Relaxed surfaces of LiNiIrSi (F-43m)

Miller indices refer to the conventional cell with roughly a = 5.7 Å. A slab's termination, or an adsorbate's site, needn't be the most stable one. Unless it was free, the lattice is the bulk crystal's, which may come from another functional.

A (110) slab (5 Ir, 5 Li, 5 Ni and 5 Si atoms), relaxed in r2SCAN:
20
Lattice="3.9912 0 0 0 5.6444 0 0 0 22.3024" pbc="T T F"
Li 0 0.059 6.289
Si 0 2.871 7.204
Ni 1.996 1.498 7.321
Ir 1.996 4.191 7.276
Ir 0 1.355 9.119
Si 1.996 5.62 9.139
Li 1.996 2.81 9.227
Ni 0 4.235 9.186
Ni 1.996 1.364 11.151
Si 0 2.768 11.151
Ir 1.996 4.223 11.151
Li 0 5.638 11.151
Li 1.996 2.81 13.075
Ni 0 4.235 13.117
Ir 0 1.355 13.184
Si 1.996 5.62 13.163
Ni 1.996 1.498 14.981
Ir 1.996 4.191 15.027
Si 0 2.871 15.099
Li 0 0.059 16.014

A (110) slab with CO2H added as an adsorbate (1 C, 1 H, 10 Ir, 10 Li, 10 Ni, 2 O and 10 Si atoms), relaxed in r2SCAN with the first 24 atoms held:
44
Lattice="3.9912 5.6444 0 -3.9912 5.6444 0 0 0 22.3024" pbc="T T F"
Li 0 0.059 5.039
Li 0 5.703 5.039
Si 0 2.871 5.954
Ir -1.996 4.191 6.026
Ir 1.996 4.191 6.026
Si 0 8.515 5.954
Ni -1.996 7.142 6.071
Ni 1.996 7.142 6.071
Ir 0 1.355 7.869
Ni 0 4.235 7.936
Si -1.996 5.62 7.889
Si 1.996 5.62 7.889
Ir 0 6.999 7.869
Ni 0 9.88 7.936
Li -1.996 8.455 7.977
Li 1.996 8.455 7.977
Si 0 2.768 9.901
Ir -1.996 4.223 9.901
Ir 1.996 4.223 9.901
Li 0 5.638 9.901
Ni -1.996 7.008 9.901
Ni 1.996 7.008 9.901
Si 0 8.412 9.901
Li 0 11.282 9.901
Li 1.996 8.442 11.809
Li -1.996 8.457 11.819
Ir 0 1.351 11.939
Ni 0.039 4.233 11.869
Si -1.994 5.621 11.904
Si 1.994 5.627 11.928
Ir 0 6.998 11.94
Ni -0.038 9.881 11.868
Ir -1.99 4.162 13.736
Ni 1.994 7.139 13.745
Ni -1.993 7.185 13.703
Si 0.004 2.878 13.841
Si -0.01 8.54 13.838
Ir 1.99 4.257 13.936
Li -3.807 5.678 14.904
Li -0.269 5.657 15.076
C 1.921 5.001 15.806
O 3.145 5.185 16.458
O 0.935 5.337 16.467
H 2.939 5.604 17.31

A (110) slab with CO2H added as an adsorbate (1 C, 1 H, 10 Ir, 10 Li, 10 Ni, 2 O and 10 Si atoms), relaxed in r2SCAN with the first 24 atoms held:
44
Lattice="3.9912 5.6444 0 -3.9912 5.6444 0 0 0 22.3024" pbc="T T F"
Li 0 0.059 5.039
Li 0 5.703 5.039
Si 0 2.871 5.954
Ir -1.996 4.191 6.026
Ir 1.996 4.191 6.026
Si 0 8.515 5.954
Ni -1.996 7.142 6.071
Ni 1.996 7.142 6.071
Ir 0 1.355 7.869
Ni 0 4.235 7.936
Si -1.996 5.62 7.889
Si 1.996 5.62 7.889
Ir 0 6.999 7.869
Ni 0 9.88 7.936
Li -1.996 8.455 7.977
Li 1.996 8.455 7.977
Si 0 2.768 9.901
Ir -1.996 4.223 9.901
Ir 1.996 4.223 9.901
Li 0 5.638 9.901
Ni -1.996 7.008 9.901
Ni 1.996 7.008 9.901
Si 0 8.412 9.901
Li 0 11.282 9.901
Li 1.995 2.843 11.836
Li 1.995 8.424 11.842
Ir -0.012 1.359 11.925
Ni 0 4.249 11.871
Si -1.997 5.632 11.918
Si 1.997 5.621 11.928
Ir 0.011 7.001 11.921
Ni 0.001 9.89 11.87
Ni -1.998 7.189 13.688
Si 0.026 2.879 13.819
Ir -1.999 4.157 13.753
Ir 2.001 4.225 13.825
Si -0.02 8.508 13.821
Ni 1.997 7.053 13.922
Li -0.172 5.716 14.875
Li -3.752 5.699 15.028
C 2.072 6.382 15.694
O 3.068 6.185 16.397
O 0.855 6.281 16.378
H 1.062 5.999 17.284

A (110) slab with CO2H added as an adsorbate (1 C, 1 H, 10 Ir, 10 Li, 10 Ni, 2 O and 10 Si atoms), relaxed in r2SCAN with the first 24 atoms held:
44
Lattice="3.9912 5.6444 0 -3.9912 5.6444 0 0 0 22.3024" pbc="T T F"
Li 0 0.059 5.039
Li 0 5.703 5.039
Si 0 2.871 5.954
Ir -1.996 4.191 6.026
Ir 1.996 4.191 6.026
Si 0 8.515 5.954
Ni -1.996 7.142 6.071
Ni 1.996 7.142 6.071
Ir 0 1.355 7.869
Ni 0 4.235 7.936
Si -1.996 5.62 7.889
Si 1.996 5.62 7.889
Ir 0 6.999 7.869
Ni 0 9.88 7.936
Li -1.996 8.455 7.977
Li 1.996 8.455 7.977
Si 0 2.768 9.901
Ir -1.996 4.223 9.901
Ir 1.996 4.223 9.901
Li 0 5.638 9.901
Ni -1.996 7.008 9.901
Ni 1.996 7.008 9.901
Si 0 8.412 9.901
Li 0 11.282 9.901
Li -1.994 8.465 11.825
Ir -0.011 1.36 11.937
Ni 0.003 4.243 11.868
Si -1.994 5.635 11.902
Si 1.997 5.631 11.907
Ir 0.012 7 11.935
Li 1.994 8.43 11.867
Ni 0.005 9.895 11.852
Ni -1.983 7.16 13.703
Si 0.016 2.878 13.833
Ir -1.984 4.211 13.766
Ir 2.004 4.205 13.766
Si -0.007 8.557 13.785
Ni 2.068 7.035 13.875
Li -0.086 5.776 14.971
Li -3.759 5.728 15.14
O 1.403 6.589 15.74
O 3.376 6.177 16.721
C 2.163 6.379 16.752
H 1.64 6.395 17.722

A (110) slab with CO2H added as an adsorbate (1 C, 1 H, 10 Ir, 10 Li, 10 Ni, 2 O and 10 Si atoms), relaxed in r2SCAN with the first 24 atoms held:
44
Lattice="3.9912 5.6444 0 -3.9912 5.6444 0 0 0 22.3024" pbc="T T F"
Li 0 0.059 5.039
Li 0 5.703 5.039
Si 0 2.871 5.954
Ir -1.996 4.191 6.026
Ir 1.996 4.191 6.026
Si 0 8.515 5.954
Ni -1.996 7.142 6.071
Ni 1.996 7.142 6.071
Ir 0 1.355 7.869
Ni 0 4.235 7.936
Si -1.996 5.62 7.889
Si 1.996 5.62 7.889
Ir 0 6.999 7.869
Ni 0 9.88 7.936
Li -1.996 8.455 7.977
Li 1.996 8.455 7.977
Si 0 2.768 9.901
Ir -1.996 4.223 9.901
Ir 1.996 4.223 9.901
Li 0 5.638 9.901
Ni -1.996 7.008 9.901
Ni 1.996 7.008 9.901
Si 0 8.412 9.901
Li 0 11.282 9.901
Li -1.992 8.451 11.814
Ir 0.011 1.35 11.94
Li -1.991 2.845 11.863
Ni -0.033 4.231 11.879
Si -1.987 5.613 11.918
Si 2.001 5.627 11.903
Ir 0.011 6.998 11.93
Ni 0.023 9.888 11.863
Ir 2.012 4.188 13.749
Ni -1.972 7.151 13.715
Ni 2.012 7.171 13.714
Si 0.005 2.893 13.838
Si 0.036 8.542 13.798
Ir -1.936 4.308 13.884
Li 3.838 5.657 15.001
Li 0.263 5.655 15.148
O -2.667 4.967 15.903
O -0.675 5.589 16.732
C -1.879 5.37 16.835
H -2.378 5.517 17.807

A (110) slab with CO2H added as an adsorbate (1 C, 1 H, 10 Ir, 10 Li, 10 Ni, 2 O and 10 Si atoms), relaxed in r2SCAN with the first 24 atoms held:
44
Lattice="3.9912 5.6444 0 -3.9912 5.6444 0 0 0 22.3024" pbc="T T F"
Li 0 0.059 5.039
Li 0 5.703 5.039
Si 0 2.871 5.954
Ir -1.996 4.191 6.026
Ir 1.996 4.191 6.026
Si 0 8.515 5.954
Ni -1.996 7.142 6.071
Ni 1.996 7.142 6.071
Ir 0 1.355 7.869
Ni 0 4.235 7.936
Si -1.996 5.62 7.889
Si 1.996 5.62 7.889
Ir 0 6.999 7.869
Ni 0 9.88 7.936
Li -1.996 8.455 7.977
Li 1.996 8.455 7.977
Si 0 2.768 9.901
Ir -1.996 4.223 9.901
Ir 1.996 4.223 9.901
Li 0 5.638 9.901
Ni -1.996 7.008 9.901
Ni 1.996 7.008 9.901
Si 0 8.412 9.901
Li 0 11.282 9.901
Li 1.996 8.454 11.815
Ir 0.003 1.351 11.924
Ni 0.03 4.251 11.867
Si -1.996 5.639 11.905
Ir -0.003 6.995 11.924
Li -1.996 8.462 11.878
Ni -0.03 9.896 11.867
Si 1.996 5.614 11.961
Ir -1.996 4.208 13.75
Ni 1.996 7.158 13.745
Si -0.05 2.885 13.762
Ni -1.996 7.105 13.812
Si 0.05 8.529 13.762
Ir 1.996 4.194 13.879
Li -3.879 5.787 14.93
Li -0.113 5.787 14.93
O -1.996 7.098 15.832
O 1.996 3.713 16.093
C -1.996 8.178 16.508
H -1.996 8.048 17.601

A (110) slab (10 Ir, 10 Li, 10 Ni and 10 Si atoms), relaxed in r2SCAN with the first 24 atoms held:
40
Lattice="3.9912 5.6444 0 -3.9912 5.6444 0 0 0 22.3024" pbc="T T F"
Li 0 0.059 5.039
Li 0 5.703 5.039
Si 0 2.871 5.954
Ir -1.996 4.191 6.026
Ir 1.996 4.191 6.026
Si 0 8.515 5.954
Ni -1.996 7.142 6.071
Ni 1.996 7.142 6.071
Ir 0 1.355 7.869
Ni 0 4.235 7.936
Si -1.996 5.62 7.889
Si 1.996 5.62 7.889
Ir 0 6.999 7.869
Ni 0 9.88 7.936
Li -1.996 8.455 7.977
Li 1.996 8.455 7.977
Si 0 2.768 9.901
Ir -1.996 4.223 9.901
Ir 1.996 4.223 9.901
Li 0 5.638 9.901
Ni -1.996 7.008 9.901
Ni 1.996 7.008 9.901
Si 0 8.412 9.901
Li 0 11.282 9.901
Li -1.997 8.455 11.821
Li 1.996 8.457 11.821
Ir -0.001 1.355 11.94
Ni 0 4.237 11.87
Si -1.996 5.621 11.911
Si 1.995 5.62 11.911
Ir 0 7.001 11.939
Ni 0 9.881 11.87
Ni -1.995 7.15 13.728
Ni 1.995 7.15 13.727
Ir -1.997 4.191 13.775
Ir 1.998 4.19 13.775
Si 0 2.876 13.859
Si 0.001 8.517 13.86
Li -0.004 0.06 14.776
Li -0.004 5.705 14.772
